Relaxed structures from a DFT study of the Σ31 (7-32)[11-2] symmetric tilt grain boundary in CsCl-type RuAl

They can include metastable forms and reference structures, such as a clean host or a free molecule. Learned potentials proposed many of the starting structures, and made any amorphous part.

One form of the boundary (64 Al and 64 Ru atoms), relaxed in r2SCAN:
128
Lattice="7.3069 0 0 2.4356 9.5891 0 0 0 24.8648" pbc="T T T"
Al 4.892 1.534 0.125
Ru 6.119 6.325 0.128
Ru 7.3 2.333 0.562
Al 8.505 7.125 0.589
Ru 3.624 7.885 0.933
Al 2.409 3.091 0.955
Al 6.09 8.624 1.245
Ru 4.878 3.829 1.289
Al 7.265 4.675 1.735
Ru 8.485 9.459 1.714
Al 1.189 0.611 2.036
Ru 2.427 5.411 2.093
Al 4.933 6.138 2.289
Ru 3.691 1.325 2.394
Al 6.055 2.207 2.911
Ru 7.226 7.017 2.943
Ru 1.155 2.977 3.248
Al 2.349 7.776 3.18
Al 3.713 3.579 3.48
Ru 4.871 8.394 3.524
Ru 5.973 4.539 4.147
Al 7.28 9.325 4.119
Ru 7.273 0.496 4.341
Al 8.418 5.334 4.28
Al 2.416 1.193 4.39
Ru 3.678 5.939 4.482
Ru 4.729 1.982 5.627
Al 7.224 2.795 5.627
Ru 2.398 3.572 5.627
Al 6.113 6.795 5.627
Ru 8.527 7.601 5.627
Al 3.645 8.319 5.627
Ru 3.678 5.939 6.773
Ru 7.273 0.496 6.914
Al 2.416 1.193 6.864
Al 8.418 5.334 6.974
Ru 5.973 4.539 7.108
Al 7.28 9.325 7.135
Ru 4.871 8.394 7.73
Al 3.713 3.579 7.775
Ru 1.155 2.977 8.006
Al 2.349 7.776 8.074
Al 6.055 2.207 8.344
Ru 7.226 7.017 8.312
Ru 3.691 1.325 8.86
Al 4.933 6.138 8.965
Al 1.189 0.611 9.219
Ru 2.427 5.411 9.162
Al 7.265 4.675 9.52
Ru 8.485 9.459 9.541
Ru 4.878 3.829 9.966
Al 6.09 8.624 10.01
Al 2.409 3.091 10.299
Ru 3.624 7.885 10.321
Ru 7.3 2.333 10.693
Al 8.505 7.125 10.665
Al 4.892 1.534 11.13
Ru 6.119 6.325 11.126
Ru 2.426 0.787 11.45
Al 3.646 5.577 11.452
Al 0 0 11.843
Ru 1.218 4.795 11.843
Al 6.096 4.012 12.235
Ru 7.317 8.802 12.237
Ru 3.623 3.264 12.561
Al 4.851 8.055 12.557
Al 1.237 2.464 13.022
Ru 2.443 7.256 12.994
Ru 6.118 1.704 13.366
Al 7.334 6.499 13.387
Al 3.653 0.965 13.677
Ru 4.865 5.76 13.721
Ru 1.257 0.13 14.146
Al 2.477 4.915 14.167
Ru 7.315 4.178 14.525
Al 8.553 8.978 14.468
Al 4.809 3.451 14.722
Ru 6.052 8.264 14.827
Al 3.688 7.382 15.343
Ru 2.516 2.572 15.375
Al 7.393 1.813 15.613
Ru 8.588 6.612 15.681
Al 6.03 6.01 15.912
Ru 4.872 1.195 15.957
Al 2.463 0.264 16.552
Ru 3.77 5.05 16.579
Al 1.324 4.256 16.713
Al 7.326 8.396 16.823
Ru 2.47 9.093 16.773
Ru 6.065 3.65 16.914
Al 6.097 1.27 18.06
Ru 1.215 1.988 18.06
Al 3.63 2.794 18.06
Ru 7.344 6.017 18.06
Al 2.518 6.794 18.06
Ru 5.014 7.607 18.06
Ru 6.065 3.65 19.205
Al 7.326 8.396 19.297
Ru 2.47 9.093 19.346
Al 1.324 4.256 19.407
Ru 3.77 5.05 19.54
Al 2.463 0.264 19.568
Ru 4.872 1.195 20.163
Al 6.03 6.01 20.207
Ru 8.588 6.612 20.439
Al 7.393 1.813 20.506
Ru 2.516 2.572 20.744
Al 3.688 7.382 20.776
Ru 6.052 8.264 21.293
Al 4.809 3.451 21.398
Ru 7.315 4.178 21.594
Al 8.553 8.978 21.651
Ru 1.257 0.13 21.973
Al 2.477 4.915 21.952
Al 3.653 0.965 22.442
Ru 4.865 5.76 22.398
Al 7.334 6.499 22.732
Ru 6.118 1.704 22.754
Al 1.237 2.464 23.098
Ru 2.443 7.256 23.125
Ru 3.623 3.264 23.559
Al 4.851 8.055 23.562
Al 6.096 4.012 23.885
Ru 7.317 8.802 23.883
Al 0 0 24.276
Ru 1.218 4.795 24.276
Ru 2.426 0.787 24.669
Al 3.646 5.577 24.667

One form of the boundary (64 Al and 64 Ru atoms), relaxed in r2SCAN:
128
Lattice="7.3069 0 0 2.4356 9.5891 0 0 0 24.7935" pbc="T T T"
Al 7.894 9.013 0.006
Ru 0.591 0.218 0.378
Al 1.798 5.015 0.374
Al 3.03 0.95 0.772
Ru 4.25 5.763 0.752
Ru 5.489 1.756 1.077
Al 6.698 6.572 1.083
Al 7.904 2.525 1.525
Ru 9.114 7.343 1.498
Al 4.283 8.081 1.816
Ru 3.035 3.285 1.861
Al 5.436 4.034 2.269
Ru 6.644 8.855 2.362
Al 6.612 0.111 2.658
Ru 7.833 4.879 2.69
Al 3.008 5.574 2.933
Ru 1.817 0.776 3.111
Al 4.364 1.632 3.269
Ru 5.487 6.328 3.363
Ru 6.671 2.451 3.828
Al 7.892 7.245 3.789
Al 1.794 3.208 3.975
Ru 3.009 7.964 4.011
Ru 4.265 3.632 4.932
Al 5.534 8.34 4.882
Ru 5.357 0.007 5.218
Al 0.419 0.703 5.23
Al 6.641 4.777 5.194
Ru 1.774 5.532 5.243
Ru 2.945 1.205 5.308
Al 4.115 6.07 5.281
Al 1.897 3.368 6.538
Ru 3.12 8.087 6.48
Ru 6.692 2.586 6.553
Al 7.961 7.409 6.634
Ru 5.538 6.607 7.11
Al 4.407 1.868 7.16
Ru 1.811 0.98 7.416
Al 2.984 5.784 7.61
Al 6.618 0.268 7.794
Ru 7.834 5.071 7.757
Ru 6.65 9.046 8.074
Al 5.48 4.251 8.19
Ru 3.049 3.472 8.67
Al 4.297 8.277 8.708
Al 7.886 2.732 8.93
Ru 9.106 7.549 8.97
Ru 5.49 1.961 9.361
Al 6.711 6.762 9.402
Al 3.06 1.122 9.723
Ru 4.278 5.945 9.726
Ru 0.594 0.424 10.09
Al 1.802 5.232 10.111
Al 7.894 9.227 10.45
Ru 6.717 4.416 10.484
Al 4.289 3.663 10.909
Ru 5.495 8.447 10.904
Ru 1.826 2.878 11.219
Al 3.035 7.676 11.218
Al 6.707 2.108 11.639
Ru 7.922 6.917 11.652
Ru 4.265 1.329 11.987
Al 5.488 6.111 11.989
Al 1.848 0.576 12.403
Ru 3.048 5.368 12.388
Al 7.945 4.574 12.771
Ru 9.151 9.371 12.775
Ru 5.492 3.826 13.149
Al 6.713 8.639 13.169
Al 3.044 3.017 13.48
Ru 4.254 7.833 13.474
Ru 0.628 2.246 13.895
Al 1.838 7.064 13.922
Al 5.46 1.508 14.212
Ru 6.707 6.304 14.258
Al 4.307 5.555 14.666
Ru 3.098 0.734 14.759
Ru 1.909 4.71 15.086
Al 3.131 9.478 15.055
Al 6.735 4.015 15.33
Ru 7.926 8.813 15.508
Al 5.379 7.957 15.665
Ru 4.256 3.261 15.76
Al 1.851 2.344 16.186
Ru 3.071 7.138 16.224
Ru 6.733 1.625 16.408
Al 7.948 6.382 16.372
Al 4.208 1.249 17.279
Ru 5.477 5.957 17.329
Ru 7.968 4.057 17.64
Al 3.102 4.812 17.591
Al 9.323 8.886 17.627
Ru 4.386 9.582 17.615
Al 5.627 3.519 17.678
Ru 6.798 8.384 17.704
Ru 6.623 1.502 18.876
Al 7.846 6.221 18.935
Ru 3.051 7.003 18.95
Al 1.781 2.181 19.031
Ru 4.204 2.982 19.506
Al 5.335 7.721 19.557
Ru 7.931 8.609 19.812
Al 6.759 3.805 20.007
Ru 1.908 4.518 20.154
Al 3.125 9.321 20.191
Ru 3.093 0.543 20.471
Al 4.262 5.338 20.587
Al 5.445 1.312 21.104
Ru 6.694 6.117 21.067
Al 1.857 6.857 21.326
Ru 0.637 2.04 21.367
Al 3.031 2.828 21.799
Ru 4.253 7.628 21.758
Ru 5.465 3.645 22.122
Al 6.683 8.467 22.12
Al 7.94 4.358 22.508
Ru 9.148 9.165 22.487
Al 1.849 0.362 22.847
Ru 3.026 5.173 22.881
Ru 4.248 1.142 23.301
Al 5.453 5.926 23.306
Al 6.708 1.913 23.615
Ru 7.917 6.711 23.616
Ru 1.821 2.672 24.049
Al 3.035 7.481 24.036
Al 4.255 3.478 24.385
Ru 5.478 8.261 24.384
Ru 6.695 4.222 24.785

One form of the boundary (64 Al and 64 Ru atoms), relaxed in r2SCAN:
128
Lattice="7.3069 0 0 2.4356 9.5891 0 0 0 24.7943" pbc="T T T"
Al 0.616 1.318 0.208
Ru 1.829 6.125 0.21
Ru 3.051 2.124 0.545
Al 4.272 6.904 0.558
Al 5.471 2.883 0.979
Ru 6.697 7.674 0.977
Ru 7.931 3.654 1.292
Al 9.161 8.459 1.288
Al 3.023 4.434 1.747
Ru 4.281 9.212 1.713
Al 4.238 0.438 2.086
Ru 5.466 5.22 2.107
Ru 6.713 1.151 2.471
Al 7.932 5.918 2.473
Al 1.84 1.968 2.795
Ru 3.054 6.757 2.836
Ru 4.235 2.756 3.227
Al 5.45 7.529 3.267
Al 6.734 3.484 3.488
Ru 7.92 8.267 3.527
Al 3.045 9.048 4.007
Ru 1.779 4.253 4.121
Ru 2.963 0.278 4.44
Al 4.182 5.063 4.403
Al 5.419 0.99 4.586
Ru 6.682 5.776 4.781
Al 1.972 6.663 5.038
Ru 0.668 1.815 5.088
Al 3.092 2.615 5.563
Ru 4.256 7.382 5.644
Ru 5.558 3.293 5.716
Al 6.768 8.164 5.659
Al 6.551 1.276 6.916
Ru 7.815 5.999 6.888
Ru 4.21 0.738 6.954
Ru 2.92 4.8 6.981
Al 5.289 5.496 6.967
Al 4.205 9.572 7.004
Al 7.966 3.548 7.328
Ru 9.137 8.427 7.264
Ru 5.442 3.168 8.186
Al 6.666 8.001 8.222
Al 3.018 2.449 8.409
Ru 4.236 7.244 8.37
Ru 0.615 1.531 8.835
Al 1.927 6.426 8.928
Ru 6.688 5.569 9.085
Al 5.443 0.777 9.264
Ru 2.962 0.083 9.508
Al 4.176 4.905 9.539
Ru 1.773 4.059 9.837
Al 3 8.826 9.928
Ru 7.906 8.079 10.336
Al 6.718 3.286 10.381
Ru 4.243 2.547 10.699
Al 5.469 7.319 10.672
Al 1.827 1.776 11.114
Ru 3.053 6.549 11.12
Ru 6.686 0.967 11.445
Al 7.901 5.744 11.425
Al 4.234 0.219 11.823
Ru 5.463 5.011 11.819
Al 3.023 4.217 12.192
Ru 4.259 9.015 12.206
Ru 7.913 3.465 12.607
Al 9.126 8.271 12.605
Ru 6.692 7.465 12.942
Al 5.471 2.685 12.955
Ru 3.045 1.915 13.375
Al 4.272 6.706 13.376
Al 0.582 1.13 13.685
Ru 1.812 5.935 13.689
Ru 5.462 0.377 14.11
Al 6.72 5.155 14.144
Ru 4.277 4.369 14.504
Al 5.505 9.151 14.483
Al 1.811 3.671 14.87
Ru 3.029 8.438 14.868
Ru 6.689 2.832 15.233
Al 7.902 7.621 15.192
Ru 5.508 6.834 15.624
Al 4.293 2.06 15.664
Ru 1.823 1.322 15.924
Al 3.009 6.106 15.885
Al 6.698 0.541 16.404
Ru 7.964 5.336 16.518
Al 5.561 4.526 16.8
Ru 6.779 9.311 16.837
Al 4.323 8.599 16.984
Ru 3.061 3.813 17.178
Al 7.771 2.926 17.435
Ru 9.075 7.774 17.485
Ru 5.486 2.208 18.041
Al 6.651 6.974 17.96
Al 2.974 1.425 18.056
Ru 4.185 6.296 18.114
Ru 1.928 3.59 19.285
Al 3.192 8.313 19.313
Al 5.537 0.017 19.401
Al 4.453 4.093 19.364
Ru 6.823 4.789 19.378
Ru 5.533 8.851 19.352
Ru 0.606 1.163 19.662
Al 1.777 6.041 19.725
Al 3.077 1.588 20.619
Ru 4.301 6.421 20.583
Ru 5.507 2.345 20.767
Al 6.724 7.141 20.806
Ru 9.128 8.058 21.232
Al 7.816 3.163 21.326
Ru 3.054 4.02 21.482
Al 4.299 8.812 21.661
Al 5.566 4.684 21.937
Ru 6.781 9.506 21.905
Ru 7.969 5.53 22.234
Al 6.743 0.763 22.325
Ru 1.836 1.511 22.734
Al 3.025 6.303 22.778
Al 4.274 2.271 23.069
Ru 5.499 7.042 23.096
Ru 6.689 3.04 23.517
Al 7.915 7.813 23.512
Al 1.842 3.845 23.822
Ru 3.057 8.622 23.842
Ru 4.28 4.578 24.216
Al 5.509 9.37 24.22
Ru 5.483 0.575 24.603
Al 6.719 5.372 24.589

One form of the boundary (64 Al and 64 Ru atoms), relaxed in r2SCAN:
128
Lattice="7.3069 0 0 2.4356 9.5891 0 0 0 24.7935" pbc="T T T"
Ru 7.911 3.467 0.176
Al 9.124 8.274 0.178
Al 3.021 4.22 0.592
Ru 4.257 9.017 0.578
Al 4.232 0.222 0.96
Ru 5.461 5.013 0.965
Ru 6.684 0.969 1.338
Al 7.899 5.746 1.359
Al 1.825 1.778 1.669
Ru 3.051 6.552 1.664
Ru 4.241 2.55 2.084
Al 5.467 7.321 2.112
Al 6.716 3.288 2.402
Ru 7.905 8.081 2.447
Ru 1.771 4.061 2.948
Al 2.998 8.829 2.855
Al 4.175 4.907 3.244
Ru 2.96 0.085 3.276
Al 5.441 0.78 3.519
Ru 6.687 5.571 3.698
Ru 0.614 1.534 3.948
Al 1.927 6.429 3.855
Al 3.017 2.45 4.376
Ru 4.234 7.246 4.414
Ru 5.441 3.17 4.597
Al 6.664 8.003 4.562
Al 7.965 3.549 5.46
Ru 9.137 8.427 5.525
Ru 4.209 0.739 5.829
Ru 2.919 4.801 5.804
Al 5.289 5.496 5.816
Al 4.205 9.572 5.781
Al 6.55 1.278 5.866
Ru 7.815 6.001 5.894
Ru 5.556 3.292 7.067
Ru 4.257 7.38 7.14
Al 6.768 8.163 7.125
Al 3.091 2.614 7.221
Ru 0.668 1.812 7.694
Al 1.973 6.66 7.746
Ru 6.683 5.773 8.001
Al 5.421 0.988 8.196
Ru 2.965 0.276 8.344
Al 4.183 5.062 8.38
Ru 1.781 4.25 8.663
Al 3.046 9.046 8.776
Al 6.735 3.481 9.294
Ru 7.922 8.265 9.255
Al 5.452 7.526 9.516
Ru 4.236 2.753 9.557
Ru 3.056 6.755 9.947
Al 1.841 1.966 9.988
Ru 6.715 1.149 10.312
Al 7.933 5.916 10.309
Al 4.24 0.436 10.697
Ru 5.468 5.218 10.676
Al 3.025 4.431 11.036
Ru 4.283 9.21 11.07
Ru 7.932 3.651 11.491
Al 9.162 8.456 11.495
Al 5.473 2.881 11.804
Ru 6.699 7.672 11.805
Ru 3.052 2.122 12.238
Al 4.274 6.901 12.225
Al 0.618 1.315 12.575
Ru 1.831 6.122 12.573
Ru 5.485 0.572 12.974
Al 6.721 5.369 12.989
Ru 4.282 4.576 13.361
Al 5.511 9.367 13.357
Ru 3.058 8.62 13.735
Al 1.843 3.843 13.755
Ru 6.691 3.037 14.06
Al 7.917 7.811 14.066
Al 4.276 2.268 14.509
Ru 5.501 7.039 14.481
Ru 1.838 1.508 14.844
Al 3.026 6.301 14.799
Al 6.744 0.76 15.252
Ru 7.971 5.528 15.344
Al 5.568 4.682 15.641
Ru 6.783 9.504 15.672
Al 4.301 8.809 15.915
Ru 3.056 4.018 16.095
Al 7.816 3.16 16.252
Ru 9.129 8.055 16.345
Ru 5.508 2.343 16.811
Al 6.725 7.139 16.772
Al 3.078 1.586 16.959
Ru 4.301 6.419 16.994
Ru 0.606 1.162 17.921
Al 1.777 6.04 17.857
Al 5.537 0.017 18.177
Al 4.454 4.093 18.213
Ru 6.824 4.788 18.2
Ru 5.533 8.85 18.226
Ru 1.928 3.588 18.291
Al 3.193 8.311 18.263
Al 2.974 1.426 19.522
Ru 5.485 2.209 19.536
Ru 4.186 6.297 19.464
Al 6.652 6.975 19.617
Al 7.769 2.929 20.143
Ru 9.075 7.777 20.091
Ru 3.059 3.816 20.398
Al 4.322 8.601 20.593
Ru 6.778 9.313 20.741
Al 5.56 4.527 20.777
Ru 7.962 5.339 21.06
Al 6.697 0.543 21.173
Ru 1.821 1.324 21.652
Al 3.007 6.108 21.691
Al 4.291 2.063 21.913
Ru 5.506 6.836 21.954
Ru 6.687 2.834 22.344
Al 7.901 7.623 22.385
Al 1.81 3.673 22.706
Ru 3.028 8.44 22.709
Ru 4.275 4.371 23.073
Al 5.503 9.153 23.094
Al 6.718 5.158 23.433
Ru 5.46 0.379 23.467
Al 0.58 1.133 23.891
Ru 1.81 5.938 23.887
Ru 3.043 1.918 24.202
Al 4.27 6.708 24.201
Al 5.469 2.688 24.622
Ru 6.69 7.468 24.635

The cleaved cell (64 Al and 64 Ru atoms, net moment 0.5 μB), relaxed in r2SCAN with forces of up to 0.11 eV/Å left:
128
Lattice="7.3069 0 0 2.4356 9.5891 0 0 0 37.8648" pbc="T T F"
Ru 2.678 3.56 7.021
Al 3.449 8.214 7.048
Al 7.455 2.76 7.274
Ru 8.345 7.508 7.442
Al 5.914 6.67 7.635
Ru 4.856 2.222 7.669
Ru 3.538 5.901 7.954
Al 2.382 1.234 8.062
Ru 7.228 0.476 8.261
Al 8.443 5.147 8.395
Ru 5.99 4.39 8.651
Al 7.279 9.424 8.747
Ru 4.903 8.501 9.033
Al 3.61 3.722 9.319
Ru 1.204 2.93 9.525
Al 2.491 7.744 9.559
Ru 7.321 6.982 9.781
Al 6.101 2.15 9.952
Al 4.852 6.181 10.241
Ru 3.639 1.393 10.276
Al 1.188 0.602 10.583
Ru 2.397 5.443 10.657
Al 7.29 4.64 10.99
Ru 8.52 9.427 11.017
Ru 4.89 3.88 11.435
Al 6.097 8.659 11.374
Al 2.42 3.117 11.778
Ru 3.666 7.903 11.764
Ru 7.326 2.318 12.176
Al 8.528 7.128 12.171
Al 4.887 1.545 12.538
Ru 6.103 6.347 12.491
Ru 2.427 0.789 12.873
Al 3.651 5.6 12.901
Ru 1.226 4.801 13.309
Al 2.445 9.584 13.303
Al 6.108 4.042 13.677
Ru 7.311 8.822 13.657
Ru 3.641 3.271 14.006
Al 4.871 8.056 13.996
Al 1.254 2.468 14.484
Ru 2.453 7.268 14.462
Ru 6.122 1.719 14.802
Al 7.315 6.516 14.795
Al 3.656 0.972 15.112
Ru 4.869 5.766 15.164
Ru 1.257 0.132 15.597
Al 2.485 4.916 15.615
Al 8.54 8.993 15.904
Ru 7.315 4.19 15.968
Al 4.815 3.454 16.174
Ru 6.048 8.27 16.265
Ru 2.514 2.575 16.826
Al 3.691 7.385 16.803
Al 7.383 1.824 17.058
Ru 8.585 6.62 17.104
Ru 4.866 1.194 17.402
Al 6.033 6.016 17.351
Al 2.466 0.272 18.01
Ru 3.766 5.057 18.021
Al 1.321 4.271 18.153
Ru 2.468 9.103 18.214
Al 7.328 8.394 18.264
Ru 6.066 3.661 18.37
Al 6.088 1.273 19.505
Ru 1.209 2.003 19.507
Al 3.634 2.797 19.492
Ru 7.327 6.022 19.5
Al 2.501 6.799 19.499
Ru 5.004 7.619 19.498
Ru 6.07 3.651 20.66
Al 7.324 8.399 20.74
Al 1.329 4.271 20.844
Ru 2.464 9.096 20.792
Al 2.456 0.263 21.007
Ru 3.773 5.057 20.983
Ru 4.864 1.196 21.61
Al 6.032 6.021 21.649
Ru 8.587 6.62 21.889
Al 7.384 1.813 21.958
Ru 2.517 2.572 22.175
Al 3.69 7.388 22.215
Ru 6.057 8.27 22.741
Al 4.808 3.451 22.851
Ru 7.319 4.187 23.032
Al 8.541 8.993 23.11
Ru 1.258 0.136 23.411
Al 2.496 4.915 23.38
Ru 4.876 5.767 23.836
Al 3.665 0.967 23.891
Ru 6.12 1.718 24.218
Al 7.332 6.518 24.188
Al 1.252 2.463 24.523
Ru 2.445 7.266 24.553
Ru 3.633 3.261 25.024
Al 4.859 8.065 25.001
Al 6.097 4.033 25.335
Ru 7.317 8.821 25.377
Al 0.003 0.001 25.701
Ru 1.238 4.785 25.675
Ru 2.443 0.791 26.109
Al 3.647 5.597 26.082
Ru 6.111 6.353 26.44
Al 4.88 1.538 26.501
Ru 7.303 2.309 26.834
Al 8.509 7.11 26.87
Ru 3.612 7.914 27.222
Al 2.399 3.071 27.297
Ru 4.857 3.865 27.6
Al 6.066 8.653 27.633
Al 7.321 4.618 27.902
Ru 8.531 9.444 28.085
Al 1.262 0.632 28.309
Ru 2.417 5.395 28.341
Al 4.823 6.194 28.548
Ru 3.679 1.382 28.847
Al 6.061 2.29 29.105
Ru 7.207 6.858 29.232
Al 2.354 7.609 29.471
Ru 1.125 2.955 29.613
Al 3.6 3.703 29.809
Ru 4.739 8.374 29.925
Ru 6.09 4.689 30.189
Al 7.122 9.145 30.239
Ru 7.127 0.382 30.42
Al 1.386 5.235 30.604
Al 2.221 1.105 30.825
Ru 3.903 6.028 30.844

The cleaved cell (64 Al and 64 Ru atoms, net moment 2 μB), relaxed in r2SCAN:
128
Lattice="7.3069 0 0 2.4356 9.5891 0 0 0 37.8648" pbc="T T F"
Ru 2.315 5.745 6.508
Ru 2.676 3.55 7.478
Al 3.596 8.227 7.452
Al 7.511 2.731 7.739
Ru 8.552 7.492 7.786
Ru 4.902 2.301 8.156
Al 6.138 6.717 8.177
Al 2.422 1.193 8.534
Ru 3.727 5.934 8.471
Ru 7.248 0.428 8.709
Al 8.456 5.184 8.883
Ru 5.982 4.368 9.153
Al 7.309 9.357 9.213
Ru 4.924 8.468 9.524
Al 3.597 3.709 9.797
Ru 1.211 2.925 10.001
Al 2.483 7.726 10.014
Al 6.13 2.106 10.435
Ru 7.351 6.942 10.353
Ru 3.671 1.37 10.744
Al 4.937 6.185 10.815
Al 1.217 0.59 11.048
Ru 2.452 5.436 11.13
Al 7.325 4.627 11.496
Ru 8.555 9.409 11.509
Ru 4.926 3.857 11.914
Al 6.13 8.638 11.864
Al 2.46 3.1 12.256
Ru 3.689 7.898 12.25
Ru 7.367 2.304 12.662
Al 8.561 7.109 12.662
Al 4.919 1.532 13.02
Ru 6.142 6.326 13.032
Ru 2.462 0.775 13.353
Al 3.689 5.582 13.388
Ru 1.264 4.782 13.805
Al 2.478 9.574 13.794
Ru 7.347 8.812 14.149
Al 6.136 4.017 14.167
Ru 3.675 3.258 14.5
Al 4.901 8.047 14.479
Ru 2.487 7.249 14.944
Al 1.29 2.444 14.969
Ru 6.149 1.705 15.293
Al 7.355 6.501 15.299
Al 3.683 0.96 15.6
Ru 4.899 5.754 15.656
Ru 1.295 0.108 16.082
Al 2.526 4.907 16.118
Al 8.58 8.969 16.397
Ru 7.358 4.166 16.454
Al 4.841 3.453 16.695
Ru 6.08 8.255 16.749
Ru 2.541 2.568 17.314
Al 3.71 7.38 17.291
Al 7.429 1.777 17.539
Ru 8.604 6.605 17.592
Al 6.064 5.985 17.832
Ru 4.902 1.16 17.877
Al 2.489 0.262 18.505
Ru 3.796 5.09 18.522
Al 1.38 4.284 18.661
Ru 2.49 9.09 18.719
Ru 6.174 3.603 18.821
Al 7.348 8.368 18.758
Al 3.633 2.773 19.847
Al 6.088 1.273 19.994
Ru 1.211 2.004 19.998
Ru 7.291 6.004 20.003
Al 2.466 6.792 19.99
Ru 4.99 7.614 20.032
Ru 5.884 3.723 21.116
Al 7.314 8.411 21.237
Ru 2.452 9.115 21.301
Al 1.248 4.27 21.357
Al 2.446 0.283 21.504
Ru 3.776 5.033 21.488
Ru 4.846 1.229 22.102
Al 6.051 6.048 22.187
Al 7.346 1.88 22.442
Ru 8.597 6.642 22.393
Ru 2.505 2.602 22.674
Al 3.69 7.408 22.715
Ru 6.041 8.297 23.237
Al 4.814 3.457 23.397
Ru 7.303 4.209 23.556
Al 8.524 9.014 23.606
Ru 1.235 0.165 23.898
Al 2.473 4.928 23.889
Al 3.637 0.994 24.399
Ru 4.851 5.784 24.352
Ru 6.103 1.729 24.723
Al 7.309 6.531 24.696
Al 1.24 2.484 25.01
Ru 2.433 7.275 25.049
Al 4.836 8.093 25.498
Ru 3.619 3.291 25.551
Ru 7.285 8.832 25.846
Al 6.078 4.055 25.858
Al 7.296 0.007 26.188
Ru 1.232 4.804 26.172
Ru 2.401 0.823 26.622
Al 3.644 5.608 26.627
Al 4.857 1.571 26.986
Ru 6.076 6.367 26.963
Ru 7.298 2.335 27.321
Al 8.502 7.109 27.358
Ru 3.609 7.917 27.719
Al 2.393 3.121 27.809
Al 6.035 8.683 28.116
Ru 4.899 3.905 28.223
Al 7.375 4.678 28.387
Ru 8.464 9.421 28.432
Al 1.155 0.618 28.866
Ru 2.459 5.456 28.937
Al 4.833 6.309 29.204
Ru 3.64 1.417 29.298
Al 6.09 2.047 29.574
Ru 7.226 6.953 29.683
Al 2.35 7.781 29.947
Ru 1.105 2.953 30.09
Al 3.494 3.682 30.359
Ru 4.814 8.537 30.39
Ru 5.963 4.426 30.53
Al 7.259 9.237 30.662
Al 8.371 5.225 30.965
Ru 7.232 0.428 31.097
Al 2.272 1.197 31.357
